Relaxed structures from a DFT study of interstitial O near the interface of amorphous HfO2 on amorphous In3GaZn2O8

They can include metastable forms and reference structures, such as a clean host or a free molecule. Learned potentials proposed many of the starting structures, and made any amorphous part.

A periodic cell (Ga10Hf40In30O161Zn20, charge +2), relaxed in r2SCAN:
261
Lattice="11 0 0 0 11 0 0 0 26.6804" pbc="T T T"
O 7.903 0.949 0.006
O 4.355 5.731 0.339
In 1.721 9.248 0.263
O 5.065 0.011 0.519
Ga 0.846 4.09 0.74
O 3.469 8.255 0.731
O 10.51 5.399 0.915
In 9.632 1.842 0.951
Zn 5.047 1.887 1.064
O 0.387 7.799 1.139
O 7.006 5.318 1.435
Zn 6.914 7.406 1.436
O 7.416 9.629 1.484
O 8.852 7.345 1.603
In 9.634 9.389 1.786
O 0.586 2.621 1.916
O 0.709 10.221 1.909
In 1.884 0.96 1.98
O 1.943 5.061 1.979
In 4.849 9.507 1.957
In 3.659 6.508 2.114
Zn 7.204 0.438 2.171
In 8.887 5.26 2.343
O 3.572 2.167 2.407
Zn 5.916 4.129 2.441
Ga 0.731 6.46 2.409
O 9.214 0.4 2.465
O 6.417 2.281 2.497
O 9.14 3.196 2.768
O 5.391 7.616 2.761
O 3.137 10.421 2.939
Zn 3.027 3.804 3.279
O 2.113 7.339 3.307
O 4.604 5.023 3.478
O 5.809 10.73 3.507
O 10.508 5.917 3.67
In 1.546 9.255 3.704
Zn 4.262 0.872 3.81
Zn 7.734 2.419 3.946
O 10.271 9.094 3.887
In 0.003 3.388 3.97
O 0.69 1.277 4.247
O 7.897 5.636 4.245
In 9.95 0.128 4.499
In 5.783 6.59 4.652
In 9.25 7.389 4.667
O 1.862 3.948 4.78
O 8.018 0.704 4.943
O 7.291 8.1 4.91
In 6.653 9.965 5.299
O 3.503 1.365 5.465
O 9.82 3.661 5.647
O 7.089 3.113 5.677
O 3.86 6.944 5.657
Ga 8.137 4.658 5.841
O 1.875 9.353 5.76
In 1.547 1.152 6.2
In 2.626 5.299 6.158
O 4.763 9.742 6.316
O 6.321 5.502 6.362
O 10.664 0.05 6.516
O 9.943 7.942 6.546
Ga 3.377 8.497 6.512
Zn 5.54 3.621 6.831
Ga 4.276 0.445 6.869
In 7.686 1.443 6.947
Zn 0.346 9.189 6.978
O 7.468 10.379 7.201
O 5.601 1.611 7.354
O 3.868 4.275 7.439
O 8.838 5.33 7.443
O 1.062 5.533 7.466
In 10.611 3.99 7.661
O 2.768 0.331 7.905
O 0.877 2.263 7.9
Ga 9.191 7.066 7.932
O 9.119 2.334 8.098
Zn 6.419 6.087 8.164
O 2.864 8.104 8.247
In 10.354 0.591 8.563
O 7.582 7.572 8.746
O 6.362 4.109 8.783
O 0.548 9.783 8.867
Zn 1.503 6.73 8.966
In 7.075 9.684 9.087
Zn 5.478 1.316 9.338
Zn 2.171 1.925 9.295
O 10.459 7.035 9.277
In 4.332 4.53 9.493
In 2.694 9.798 9.512
O 5.022 10.403 9.586
O 7.325 1.24 9.72
O 4.036 2.484 9.739
In 8.041 3.385 9.749
O 9.098 10.063 9.729
O 10.08 4.254 9.788
O 5.297 6.476 9.8
O 2.652 5.641 10.238
Ga 10.558 8.815 10.252
O 10.525 1.195 10.542
O 2.4 0.491 10.744
O 1.378 8.018 10.71
Ga 9.836 5.922 10.773
In 7.039 7.083 10.989
In 3.771 7.185 11.107
O 1.714 2.952 11.185
O 8.033 5.27 11.165
O 6.729 9.135 11.178
In 8.572 0.574 11.259
O 9.201 7.677 11.313
In 10.652 3.064 11.581
O 3.594 9.154 11.551
Ga 5.194 10.128 11.554
In 3.75 2.019 11.749
O 8.554 2.701 11.762
Zn 0.845 0.412 11.852
O 4.126 4.138 12.017
O 10.859 9.707 12.067
O 5.494 0.894 12.226
In 2.062 4.768 12.154
O 10.899 5.245 12.167
O 5.432 6.773 12.527
In 1.35 8.324 12.794
Zn 8.059 4.209 12.897
O 10.825 1.486 13.137
In 9.166 8.791 13.089
O 8.207 10.766 13.12
O 2.608 6.58 13.208
Ga 5.039 5.114 13.251
O 2.26 0.363 13.586
O 2.917 1.628 13.639
O 5.274 9.829 13.618
O 6.408 4.061 13.805
O 10.71 7.484 13.861
O 1.141 3.886 13.964
Zn 5.906 8.012 13.997
O 7.755 7.709 14.071
Hf 6.337 0.448 14.251
O 9.177 4.6 14.421
Hf 10.957 5.566 14.388
Zn 9.648 0.647 14.586
Zn 3.613 9.973 14.602
O 2.146 8.688 14.739
Hf 1.076 1.953 14.766
O 4.332 5.298 14.981
O 5.203 1.944 15.123
Hf 3.098 6.926 15.378
O 0.312 10.925 15.45
O 7.989 0.448 15.475
O 10.318 2.414 15.622
Zn 8.299 6.745 15.586
O 4.815 8.052 15.626
Hf 5.797 3.904 15.791
O 1.465 5.859 15.859
O 5.693 10.711 16.11
O 2.378 2.348 16.262
O 9.982 5.962 16.274
O 3.009 10.738 16.28
O 7.45 2.829 16.43
O 6.958 5.455 16.376
Hf 9.207 3.903 16.457
Hf 1.266 9.719 16.695
Hf 4.281 1.209 16.852
O 7.612 7.951 17.055
Hf 5.786 8.943 17.215
O 4.588 3.413 17.334
O 2.46 7.806 17.308
Hf 7.782 0.966 17.389
O 10.756 8.289 17.394
O 0.109 4.09 17.587
Hf 0.626 6.419 17.685
O 9.448 10.7 17.716
Hf 2.002 3.321 17.941
O 8.605 4.67 18.244
O 5.903 1.273 18.291
O 9.242 2.106 18.262
Hf 7.046 6.04 18.35
O 5.259 7.373 18.389
Hf 9.004 8.819 18.364
O 4.454 9.899 18.518
O 7.178 10.037 18.506
O 1.257 10.663 18.488
O 3.34 1.87 18.684
O 2.154 5.191 18.731
O 0.88 2.136 19.151
Hf 10.468 0.565 19.269
O 5.954 4.808 19.32
Hf 5.21 2.993 19.443
Hf 3.555 8.141 19.36
Hf 10.045 3.688 19.46
O 10.655 5.87 19.511
O 8.308 7.196 19.504
O 1.453 7.717 19.746
O 9.986 9.479 20.024
Hf 2.485 0.663 20.105
Hf 5.874 10.689 20.052
O 6.815 2.434 20.484
O 4.504 1.037 20.73
O 9.806 1.949 20.73
Hf 1.509 5.783 20.664
O 3.603 6.581 20.655
O 2.702 9.695 20.735
O 8.704 4.504 20.75
O 5.073 9.032 20.908
O 0.622 0.178 21.027
O 4.271 3.687 21.134
O 0.479 3.995 21.05
Hf 9.274 6.354 21.158
Hf 0.684 9.069 21.213
O 7.328 10.662 21.374
O 2.288 1.921 21.724
O 0.086 6.978 21.894
Hf 7.475 3.467 21.991
Hf 0.309 2.141 22.1
O 8.014 7.625 22.101
Hf 4.39 5.491 22.213
O 6.406 5.194 22.379
O 2.254 5.637 22.55
Hf 3.896 9.123 22.595
Hf 4.138 2.146 22.656
Hf 8.195 9.539 22.673
O 1.952 8.558 22.832
O 10.207 9.403 22.814
O 4.186 0.023 23.114
O 8.851 5.379 23.098
O 6.181 2.351 23.256
O 8.876 2.616 23.295
O 4.798 7.359 23.276
O 4.031 4.051 23.621
O 0.596 0.672 23.737
O 0.431 3.25 23.822
Hf 7.248 6.587 23.803
Hf 1.349 6.863 23.844
O 7.256 8.652 24.27
O 8.599 10.927 24.277
Hf 9.721 4.2 24.547
O 3.211 1.832 24.559
Hf 7.501 1.717 24.7
Hf 10.499 10.25 24.704
O 6.125 0.187 24.927
O 10.924 5.904 24.913
O 3.74 9.189 24.863
O 5.751 5.784 24.999
O 2.802 6.298 25.07
O 0.576 8.499 25.249
Hf 4.119 0.112 25.259
Hf 1.175 1.894 25.278
O 8.06 3.5 25.532
O 8.388 6.275 25.508
Hf 3.873 4.307 25.595
Hf 4.483 7.374 25.597
Hf 7.276 9.88 26.061
O 10.836 0.571 26.216
O 10.611 3.13 26.205
O 9.282 9.148 26.225
O 5.32 3.135 26.327
O 2.184 3.502 26.291
Zn 6.776 4.707 26.307
Hf 10.026 7.108 26.354
O 2.382 0.307 26.51
O 6.04 8.289 26.569

A periodic cell (Ga10Hf40In30O161Zn20), relaxed in r2SCAN:
261
Lattice="11 0 0 0 11 0 0 0 26.6804" pbc="T T T"
O 4.352 5.729 0.335
In 1.727 9.246 0.264
O 5.068 0.002 0.509
Ga 0.842 4.085 0.74
O 3.475 8.253 0.73
In 9.623 1.838 0.949
O 10.511 5.394 0.911
Zn 5.074 1.871 1.072
O 0.401 7.787 1.129
O 7.005 5.296 1.431
Zn 6.906 7.384 1.42
O 7.412 9.652 1.479
O 8.853 7.34 1.58
In 9.614 9.387 1.788
O 0.587 2.615 1.911
O 0.703 10.213 1.9
In 1.88 0.955 1.985
O 1.945 5.055 1.976
In 4.87 9.504 1.957
In 3.66 6.503 2.113
Zn 7.222 0.418 2.272
In 8.887 5.266 2.338
O 3.574 2.161 2.403
Ga 0.734 6.455 2.405
O 9.236 0.404 2.47
O 6.425 2.275 2.501
Zn 5.923 4.12 2.463
O 9.146 3.2 2.751
O 5.391 7.607 2.757
O 3.135 10.411 2.925
Zn 3.03 3.795 3.284
O 2.115 7.336 3.3
O 4.599 5.021 3.474
O 5.791 10.712 3.537
O 10.511 5.92 3.666
In 1.542 9.25 3.697
Zn 4.253 0.863 3.814
O 10.268 9.087 3.88
Zn 7.753 2.446 3.953
In 10.998 3.387 3.974
O 0.695 1.273 4.243
O 7.895 5.636 4.228
In 9.952 0.123 4.503
In 5.778 6.596 4.659
In 9.249 7.381 4.674
O 1.858 3.952 4.775
O 8.015 0.702 4.926
O 7.295 8.111 4.873
In 6.651 9.959 5.321
O 3.495 1.361 5.461
O 9.793 3.658 5.63
O 7.059 3.119 5.658
O 3.845 6.943 5.654
O 1.861 9.334 5.75
Ga 8.097 4.669 5.845
In 1.542 1.157 6.207
In 2.608 5.296 6.18
O 4.757 9.729 6.323
O 6.333 5.534 6.358
O 10.66 0.047 6.509
O 9.924 7.956 6.548
Ga 3.365 8.493 6.516
Ga 4.262 0.436 6.871
In 7.66 1.453 6.929
Zn 5.51 3.616 6.855
Zn 0.343 9.188 6.983
O 7.486 10.379 7.201
O 5.591 1.586 7.357
O 8.841 5.339 7.428
O 1.022 5.554 7.448
O 3.84 4.288 7.461
In 10.59 3.997 7.651
O 2.746 0.318 7.883
O 0.856 2.271 7.883
Ga 9.178 7.07 7.936
O 9.09 2.343 8.078
Zn 6.394 6.091 8.164
O 2.844 8.117 8.248
In 10.324 0.592 8.554
O 7.568 7.577 8.743
O 6.352 4.112 8.785
O 0.526 9.786 8.861
Zn 1.488 6.738 8.959
In 7.062 9.694 9.091
Zn 5.462 1.312 9.342
Zn 2.134 1.964 9.308
O 10.443 7.04 9.284
In 4.316 4.532 9.511
In 2.67 9.817 9.518
O 5.007 10.395 9.583
O 7.313 1.218 9.715
O 4.029 2.484 9.728
In 8.028 3.374 9.749
O 9.082 10.046 9.73
O 10.052 4.259 9.779
O 5.286 6.483 9.804
O 2.644 5.676 10.231
Ga 10.543 8.813 10.257
O 10.479 1.204 10.51
O 2.386 0.504 10.73
O 1.362 8.049 10.716
Ga 9.817 5.916 10.775
In 7.028 7.083 10.988
O 1.688 3.011 11.1
In 3.766 7.198 11.119
O 8.013 5.269 11.165
O 6.705 9.127 11.177
In 8.569 0.575 11.259
O 9.183 7.669 11.325
In 10.648 3.043 11.566
O 3.583 9.165 11.575
Ga 5.184 10.132 11.556
In 3.705 2 11.731
Zn 0.823 0.377 11.84
O 8.533 2.704 11.759
O 4.123 4.151 11.982
In 2.051 4.777 12.132
O 10.823 9.703 12.078
O 5.477 0.886 12.23
O 10.88 5.246 12.168
O 5.43 6.772 12.536
In 1.348 8.344 12.801
Zn 8.059 4.209 12.896
O 10.833 1.513 13.131
In 9.152 8.795 13.1
O 8.165 10.751 13.099
Ga 5.025 5.104 13.24
O 2.611 6.594 13.196
O 2.943 1.754 13.63
O 2.315 0.411 13.652
O 5.269 9.824 13.651
O 6.402 4.062 13.8
O 10.716 7.493 13.868
O 1.172 3.927 13.958
Zn 5.898 8.01 14.009
O 7.751 7.715 14.094
Hf 6.356 0.432 14.242
O 9.164 4.628 14.424
Hf 10.961 5.571 14.382
Zn 3.554 10.08 14.537
Zn 9.699 0.706 14.606
Hf 1.124 1.973 14.715
O 2.17 8.697 14.746
O 4.321 5.279 14.97
O 5.239 1.927 15.143
Hf 3.118 6.933 15.373
O 8.029 0.463 15.45
O 0.341 10.917 15.454
O 10.38 2.445 15.643
Zn 8.299 6.712 15.583
O 4.851 8.001 15.659
Hf 5.806 3.893 15.783
O 1.477 5.873 15.859
O 5.762 10.714 16.147
O 2.397 2.325 16.275
O 9.999 5.955 16.278
O 3.061 10.7 16.336
O 7.471 2.832 16.426
Hf 9.24 3.884 16.444
O 6.932 5.462 16.384
Hf 1.29 9.728 16.684
Hf 4.301 1.202 16.854
O 7.628 7.94 17.062
Hf 5.801 8.931 17.22
O 4.607 3.413 17.342
O 2.492 7.788 17.33
Hf 7.785 0.951 17.367
O 10.777 8.282 17.4
O 0.122 4.101 17.613
Hf 0.637 6.409 17.682
O 9.455 10.688 17.708
Hf 2.005 3.306 17.937
O 8.613 4.658 18.237
O 5.917 1.272 18.304
O 9.24 2.087 18.273
Hf 7.061 6.02 18.355
O 5.277 7.37 18.417
Hf 9.019 8.808 18.359
O 4.477 9.886 18.544
O 7.197 10.027 18.524
O 1.263 10.658 18.5
O 3.352 1.872 18.695
O 2.17 5.179 18.742
O 0.885 2.128 19.154
Hf 10.472 0.558 19.262
O 5.957 4.81 19.341
Hf 3.561 8.131 19.343
Hf 5.219 2.994 19.442
Hf 10.04 3.68 19.452
O 10.663 5.869 19.522
O 8.32 7.189 19.508
O 1.457 7.711 19.755
O 9.991 9.473 20.028
Hf 2.49 0.656 20.101
Hf 5.89 10.69 20.056
O 6.817 2.434 20.494
O 4.511 1.033 20.737
O 9.812 1.94 20.732
Hf 1.513 5.775 20.66
O 3.609 6.587 20.664
O 2.715 9.688 20.737
O 8.706 4.502 20.751
O 5.101 9.041 20.938
O 0.629 0.173 21.03
O 4.272 3.685 21.138
O 0.478 3.99 21.055
Hf 9.283 6.35 21.155
Hf 0.693 9.064 21.209
O 7.346 10.673 21.383
O 2.292 1.917 21.722
O 0.09 6.974 21.903
Hf 7.476 3.47 21.992
Hf 0.312 2.139 22.094
O 8.02 7.62 22.101
Hf 4.393 5.49 22.211
O 6.407 5.197 22.383
O 2.256 5.631 22.55
Hf 3.904 9.122 22.591
Hf 4.141 2.144 22.652
Hf 8.202 9.534 22.671
O 1.957 8.556 22.832
O 10.215 9.396 22.814
O 4.183 0.023 23.117
O 8.853 5.377 23.098
O 6.181 2.353 23.254
O 8.886 2.614 23.285
O 4.798 7.355 23.284
O 4.033 4.051 23.623
O 0.601 0.669 23.736
O 0.433 3.247 23.821
Hf 7.252 6.59 23.808
Hf 1.349 6.862 23.839
O 7.263 8.654 24.27
O 8.61 10.926 24.261
Hf 9.723 4.201 24.543
O 3.211 1.833 24.559
Hf 7.514 1.709 24.689
Hf 10.501 10.248 24.702
O 6.128 0.187 24.92
O 10.927 5.903 24.912
O 3.74 9.19 24.865
O 5.755 5.781 25.002
O 2.8 6.296 25.067
O 0.58 8.499 25.248
Hf 4.121 0.113 25.259
Hf 1.175 1.89 25.277
O 8.054 3.507 25.508
O 8.393 6.277 25.503
Hf 3.871 4.305 25.595
Hf 4.485 7.372 25.596
Hf 7.274 9.892 26.081
O 10.839 0.569 26.211
O 10.605 3.126 26.202
O 9.283 9.152 26.221
O 5.309 3.128 26.331
O 2.178 3.503 26.285
Zn 6.765 4.687 26.309
Hf 10.027 7.111 26.357
O 2.383 0.307 26.508
O 7.921 0.961 26.649
O 6.039 8.285 26.562

A periodic cell (Ga10Hf40In30O161Zn20, net moment 2 μB), relaxed in r2SCAN:
261
Lattice="11 0 0 0 11 0 0 0 26.6804" pbc="T T T"
O 4.34 5.73 0.321
In 1.72 9.245 0.258
O 5.057 0.003 0.508
Ga 0.838 4.078 0.735
O 3.47 8.253 0.718
In 9.621 1.83 0.949
O 10.505 5.386 0.903
Zn 5.062 1.872 1.073
O 0.399 7.779 1.119
O 6.997 5.295 1.426
Zn 6.902 7.387 1.418
O 7.413 9.645 1.47
O 8.85 7.333 1.577
In 9.611 9.381 1.79
O 0.578 2.608 1.906
O 0.699 10.204 1.901
In 1.873 0.947 1.989
O 1.936 5.043 1.979
In 4.857 9.501 1.952
In 3.655 6.496 2.102
Zn 7.216 0.414 2.259
In 8.878 5.256 2.333
O 3.564 2.155 2.405
Ga 0.728 6.45 2.398
O 9.229 0.398 2.474
O 6.416 2.267 2.508
Zn 5.924 4.112 2.459
O 9.133 3.19 2.755
O 5.38 7.602 2.752
O 3.125 10.404 2.933
Zn 3.022 3.79 3.292
O 2.113 7.33 3.288
O 4.593 5.014 3.465
O 5.786 10.704 3.528
O 10.505 5.91 3.659
In 1.538 9.239 3.708
Zn 4.251 0.858 3.814
O 10.263 9.08 3.886
Zn 7.742 2.423 3.97
In 10.988 3.387 3.969
O 0.688 1.274 4.244
O 7.885 5.616 4.23
In 9.944 0.12 4.51
In 5.768 6.578 4.654
In 9.237 7.367 4.67
O 1.853 3.924 4.793
O 8.008 0.686 4.949
O 7.281 8.094 4.859
In 6.637 9.942 5.311
O 3.501 1.353 5.465
O 9.79 3.662 5.627
O 7.049 3.088 5.681
O 3.842 6.91 5.676
Ga 8.079 4.647 5.85
O 1.849 9.266 5.764
In 1.541 1.202 6.208
In 2.61 5.265 6.204
O 4.739 9.712 6.32
O 6.31 5.508 6.353
O 10.676 0.047 6.508
Ga 3.362 8.461 6.537
O 9.893 7.939 6.55
Ga 4.253 0.418 6.882
Zn 5.487 3.586 6.859
In 7.62 1.418 6.976
Zn 0.315 9.173 6.969
O 7.453 10.341 7.198
O 5.556 1.573 7.409
O 8.814 5.316 7.441
O 1.01 5.555 7.447
O 3.812 4.229 7.493
In 10.581 3.994 7.644
O 2.721 0.321 7.87
O 0.86 2.282 7.908
Ga 9.141 7.057 7.94
O 9.093 2.329 8.065
Zn 6.365 6.072 8.159
O 2.881 8.093 8.292
In 10.331 0.579 8.55
O 7.536 7.553 8.748
O 6.328 4.084 8.775
O 0.509 9.754 8.852
Zn 1.454 6.726 8.962
In 7.014 9.662 9.086
Zn 2.143 1.967 9.339
O 10.408 7.023 9.284
Zn 5.415 1.307 9.429
In 4.313 4.467 9.547
In 2.644 9.839 9.495
O 4.953 10.38 9.585
O 7.293 1.186 9.652
In 8.019 3.383 9.701
O 9.06 10.017 9.705
O 10.047 4.259 9.775
O 5.287 6.424 9.805
O 3.995 2.455 9.882
O 2.65 5.651 10.218
Ga 10.519 8.794 10.252
O 10.447 1.188 10.509
O 2.312 0.483 10.72
O 1.346 7.991 10.701
Ga 9.785 5.912 10.792
In 7.007 7.054 11.037
In 3.747 7.26 10.975
O 6.625 9.091 11.148
In 8.525 0.539 11.211
O 1.668 2.988 11.166
O 8.002 5.241 11.186
O 9.165 7.666 11.336
In 10.627 3.047 11.536
O 3.521 9.181 11.597
Ga 5.144 10.148 11.581
O 8.517 2.681 11.667
Zn 0.781 0.389 11.854
In 3.568 1.943 11.932
O 4.045 4.099 12.099
In 2.028 4.817 12.108
O 10.832 9.691 12.06
O 5.448 0.929 12.184
O 10.872 5.242 12.171
O 5.318 6.84 12.504
In 1.372 8.356 12.779
Zn 8.037 4.06 12.943
O 8.105 10.661 13.011
O 10.815 1.547 13.126
In 9.157 8.79 13.118
Ga 4.923 5.196 13.25
O 2.533 6.584 13.259
O 2.577 0.996 13.544
O 5.218 9.92 13.64
O 6.37 4.253 13.783
O 10.726 7.522 13.883
Zn 5.86 8.114 13.948
O 7.942 2.065 13.96
O 1.22 3.929 13.956
O 7.699 7.687 14.025
Hf 6.416 0.507 14.228
Zn 3.404 10.392 14.329
O 9.184 4.67 14.407
Hf 10.99 5.602 14.38
Zn 9.625 0.919 14.554
Hf 1.172 2.027 14.704
O 2.222 8.812 14.693
O 4.298 5.322 15.022
O 5.151 1.962 15.067
O 0.42 0.014 15.368
Hf 3.117 7.016 15.362
O 8.131 0.203 15.474
Zn 8.266 6.691 15.517
O 4.887 8.017 15.642
O 10.413 2.473 15.656
Hf 5.786 3.909 15.721
O 1.483 5.917 15.865
O 2.454 2.422 16.227
O 5.858 10.813 16.183
O 7.486 2.73 16.296
O 9.994 5.973 16.274
O 3.086 10.771 16.276
Hf 9.227 3.901 16.416
O 6.982 5.4 16.378
Hf 1.32 9.788 16.626
Hf 4.34 1.235 16.846
O 7.631 7.932 17.028
Hf 5.81 8.948 17.179
O 4.704 3.409 17.344
O 2.509 7.85 17.299
Hf 7.792 0.884 17.354
O 10.802 8.31 17.356
O 0.104 4.109 17.601
Hf 0.636 6.44 17.668
O 9.49 10.671 17.694
Hf 1.982 3.325 17.92
O 8.586 4.612 18.221
O 5.947 1.279 18.332
O 9.214 2.058 18.272
Hf 7.051 6.024 18.338
Hf 9.038 8.792 18.321
O 5.295 7.393 18.393
O 4.488 9.906 18.51
O 7.223 10.02 18.514
O 1.282 10.682 18.459
O 3.353 1.903 18.672
O 2.174 5.185 18.719
O 0.874 2.131 19.129
Hf 10.478 0.55 19.25
Hf 3.571 8.15 19.323
Hf 5.236 3.01 19.441
Hf 10.028 3.666 19.436
O 5.956 4.843 19.367
O 10.658 5.87 19.501
O 8.326 7.177 19.477
O 1.458 7.71 19.721
O 10.001 9.457 20.002
Hf 5.897 10.699 20.036
Hf 2.498 0.667 20.073
O 6.819 2.458 20.513
Hf 1.512 5.777 20.639
O 3.607 6.597 20.641
O 4.513 1.036 20.72
O 9.819 1.935 20.723
O 8.711 4.5 20.74
O 2.715 9.693 20.708
O 5.094 9.046 20.909
O 0.638 0.169 21.007
O 0.482 3.99 21.032
O 4.262 3.689 21.128
Hf 9.283 6.349 21.134
Hf 0.696 9.063 21.187
O 7.346 10.672 21.371
O 2.295 1.915 21.705
O 0.092 6.975 21.882
Hf 7.484 3.489 22.007
Hf 0.318 2.142 22.082
O 8.022 7.617 22.086
Hf 4.388 5.495 22.189
O 6.401 5.205 22.381
O 2.256 5.636 22.529
Hf 4.144 2.147 22.641
Hf 3.906 9.125 22.573
Hf 8.204 9.532 22.658
O 1.96 8.557 22.811
O 10.217 9.399 22.796
O 4.187 0.025 23.105
O 8.846 5.366 23.086
O 6.181 2.358 23.257
O 8.889 2.61 23.288
O 4.798 7.361 23.267
O 4.031 4.056 23.609
O 0.601 0.669 23.725
O 0.434 3.248 23.811
Hf 7.25 6.59 23.798
Hf 1.348 6.864 23.823
O 7.266 8.651 24.258
O 8.609 10.92 24.254
O 3.211 1.835 24.548
Hf 9.722 4.199 24.541
Hf 7.515 1.706 24.686
Hf 10.502 10.246 24.689
O 6.127 0.184 24.919
O 10.925 5.905 24.899
O 3.739 9.192 24.851
O 5.753 5.786 24.996
O 2.798 6.297 25.048
O 0.581 8.499 25.235
Hf 4.12 0.113 25.251
Hf 1.173 1.888 25.269
O 8.049 3.506 25.504
O 8.394 6.271 25.492
Hf 3.866 4.304 25.582
Hf 4.48 7.374 25.585
Hf 7.277 9.885 26.071
O 10.838 0.563 26.202
O 10.602 3.118 26.194
O 9.285 9.145 26.213
O 5.3 3.131 26.333
O 2.173 3.505 26.276
Zn 6.76 4.688 26.302
Hf 10.025 7.108 26.348
O 2.379 0.307 26.501
O 7.92 0.956 26.646
O 6.037 8.283 26.552
